Relaxed structures: P4/mmm CoPt(100) on F-43m InSb(110)

3 cells of CoPt(100) on 1 of InSb(110), with [011] along [1-10]; the film is strained by +1.6% and −0.3% in the plane and −0.7% along its normal. The learned potential PET-MAD placed the film on the substrate, for up to three pairs of terminations. DFT then relaxed up to 6 Å on each side of the interface, with the rest of the substrate held and the rest of the film rigid, and the same atoms of each slab alone.

The interface (15 Co, 10 In, 15 Pt and 10 Sb atoms), relaxed in r2SCAN+rVV10:
50
Lattice="4.6157 0 0 0 6.5275 0 0 0 48" pbc="T T F"
Sb 0 5.098 6.658
In 2.305 3.734 7.475
In 0.006 6.472 9.159
Sb 2.314 1.583 9.253
In 2.308 3.264 11.527
Sb 0 4.896 11.527
In 0 0 13.835
Sb 2.308 1.632 13.835
In 2.308 3.264 16.143
Sb 0 4.896 16.143
In 0 0 18.451
Sb 2.308 1.632 18.451
In 2.308 3.264 20.759
Sb 0 4.896 20.759
In 0 0 23.066
Sb 2.308 1.632 23.066
In 2.288 3.277 25.323
Sb 4.595 4.903 25.346
Sb 2.138 2.081 27.931
In 0.248 5.943 27.939
Pt 4.393 1.836 29.343
Pt 2.611 6.329 29.364
Pt 1.306 4.02 29.475
Co 3.568 4.077 30.77
Co 0.393 6.175 30.836
Co 2.007 1.874 30.887
Pt 4.293 1.847 32.078
Pt 1.198 4.032 32.128
Pt 2.739 6.202 32.083
Co 1.978 1.85 33.417
Co 3.508 4.016 33.405
Co 0.431 6.208 33.419
Pt 4.281 1.849 34.753
Pt 1.204 4.024 34.753
Pt 2.742 6.2 34.753
Co 1.973 1.849 36.08
Co 3.512 4.024 36.08
Co 0.435 6.2 36.08
Pt 4.281 1.849 37.406
Pt 1.204 4.024 37.406
Pt 2.742 6.2 37.406
Co 1.973 1.849 38.733
Co 3.512 4.024 38.733
Co 0.435 6.2 38.733
Pt 4.281 1.849 40.059
Pt 1.204 4.024 40.059
Pt 2.742 6.2 40.059
Co 1.973 1.849 41.386
Co 3.512 4.024 41.386
Co 0.435 6.2 41.386

The slab of F-43m InSb(110) alone (10 In and 10 Sb atoms), relaxed in r2SCAN+rVV10:
20
Lattice="4.6157 0 0 0 6.5275 0 0 0 34.56" pbc="T T F"
Sb 0 5.098 6.641
In 2.305 3.734 7.458
In 0.006 6.472 9.142
Sb 2.314 1.583 9.236
In 2.308 3.264 11.51
Sb 0 4.896 11.51
In 0 0 13.818
Sb 2.308 1.632 13.818
In 2.308 3.264 16.126
Sb 0 4.896 16.126
In 0 0 18.434
Sb 2.308 1.632 18.434
In 2.308 3.264 20.742
Sb 0 4.896 20.742
In 0 0 23.05
Sb 2.308 1.632 23.05
Sb 4.607 4.845 25.325
In 2.299 3.198 25.434
In 4.601 0.472 27.108
Sb 2.294 1.843 27.938

The strained slab of P4/mmm CoPt(100) alone (15 Co and 15 Pt atoms), relaxed in r2SCAN+rVV10:
30
Lattice="4.6157 0 0 0 6.5275 0 0 0 25.6" pbc="T T F"
Pt 4.287 1.854 6.879
Pt 1.21 4.029 6.879
Pt 2.748 6.205 6.879
Co 1.979 1.854 8.16
Co 3.518 4.03 8.16
Co 0.441 6.205 8.16
Pt 4.287 1.854 9.501
Pt 1.21 4.029 9.501
Pt 2.748 6.205 9.501
Co 1.978 1.853 10.851
Co 3.517 4.029 10.851
Co 0.44 6.205 10.851
Pt 4.287 1.854 12.137
Pt 1.21 4.029 12.137
Pt 2.748 6.205 12.137
Co 1.979 1.854 13.463
Co 3.517 4.029 13.463
Co 0.44 6.205 13.463
Pt 4.287 1.854 14.79
Pt 1.21 4.029 14.79
Pt 2.748 6.205 14.79
Co 1.979 1.854 16.116
Co 3.517 4.029 16.116
Co 0.44 6.205 16.116
Pt 4.287 1.854 17.443
Pt 1.21 4.029 17.443
Pt 2.748 6.205 17.443
Co 1.979 1.854 18.769
Co 3.517 4.029 18.769
Co 0.44 6.205 18.769

The interface (15 Co, 10 In, 15 Pt and 10 Sb atoms), relaxed in r2SCAN+rVV10:
50
Lattice="4.6157 0 0 0 6.5275 0 0 0 48" pbc="T T F"
Sb 0 5.098 6.724
In 2.305 3.734 7.542
In 0.006 6.472 9.225
Sb 2.314 1.583 9.319
In 2.308 3.264 11.594
Sb 0 4.896 11.594
In 0 0 13.902
Sb 2.308 1.632 13.902
In 2.308 3.264 16.209
Sb 0 4.896 16.209
In 0 0 18.517
Sb 2.308 1.632 18.517
In 2.308 3.264 20.825
Sb 0 4.896 20.825
In 0 0 23.133
Sb 2.308 1.632 23.133
In 2.293 3.274 25.417
Sb 4.601 4.893 25.408
Sb 2.079 1.917 27.933
In 0.337 6.051 27.924
Co 4.289 1.851 29.39
Co 2.738 6.155 29.429
Co 1.247 4 29.457
Pt 3.521 3.988 30.586
Pt 1.974 1.815 30.688
Pt 0.436 6.149 30.661
Co 4.281 1.804 32.011
Co 1.191 3.975 32.04
Co 2.747 6.164 32.018
Pt 1.973 1.811 33.322
Pt 3.506 3.987 33.295
Pt 0.436 6.16 33.314
Co 4.279 1.809 34.637
Co 1.202 3.985 34.637
Co 2.741 6.161 34.637
Pt 1.972 1.809 35.964
Pt 3.51 3.985 35.964
Pt 0.433 6.161 35.964
Co 4.279 1.809 37.29
Co 1.202 3.985 37.29
Co 2.741 6.161 37.29
Pt 1.972 1.809 38.617
Pt 3.51 3.985 38.617
Pt 0.433 6.161 38.617
Co 4.279 1.809 39.943
Co 1.202 3.985 39.943
Co 2.741 6.161 39.943
Pt 1.972 1.809 41.27
Pt 3.51 3.985 41.27
Pt 0.433 6.161 41.27

The strained slab of P4/mmm CoPt(100) alone (15 Co and 15 Pt atoms), relaxed in r2SCAN+rVV10:
30
Lattice="4.6157 0 0 0 6.5275 0 0 0 25.6" pbc="T T F"
Co 4.282 1.807 7.085
Co 1.205 3.983 7.085
Co 2.744 6.159 7.085
Pt 1.977 1.811 8.098
Pt 3.516 3.987 8.098
Pt 0.439 6.163 8.098
Co 4.281 1.806 9.541
Co 1.204 3.982 9.541
Co 2.743 6.158 9.541
Pt 1.976 1.811 10.817
Pt 3.515 3.987 10.817
Pt 0.438 6.163 10.817
Co 4.285 1.811 12.137
Co 1.208 3.987 12.137
Co 2.746 6.163 12.137
Pt 1.977 1.811 13.463
Pt 3.516 3.987 13.463
Pt 0.439 6.163 13.463
Co 4.285 1.811 14.79
Co 1.208 3.987 14.79
Co 2.746 6.163 14.79
Pt 1.977 1.811 16.116
Pt 3.516 3.987 16.116
Pt 0.439 6.163 16.116
Co 4.285 1.811 17.443
Co 1.208 3.987 17.443
Co 2.746 6.163 17.443
Pt 1.977 1.811 18.769
Pt 3.516 3.987 18.769
Pt 0.439 6.163 18.769
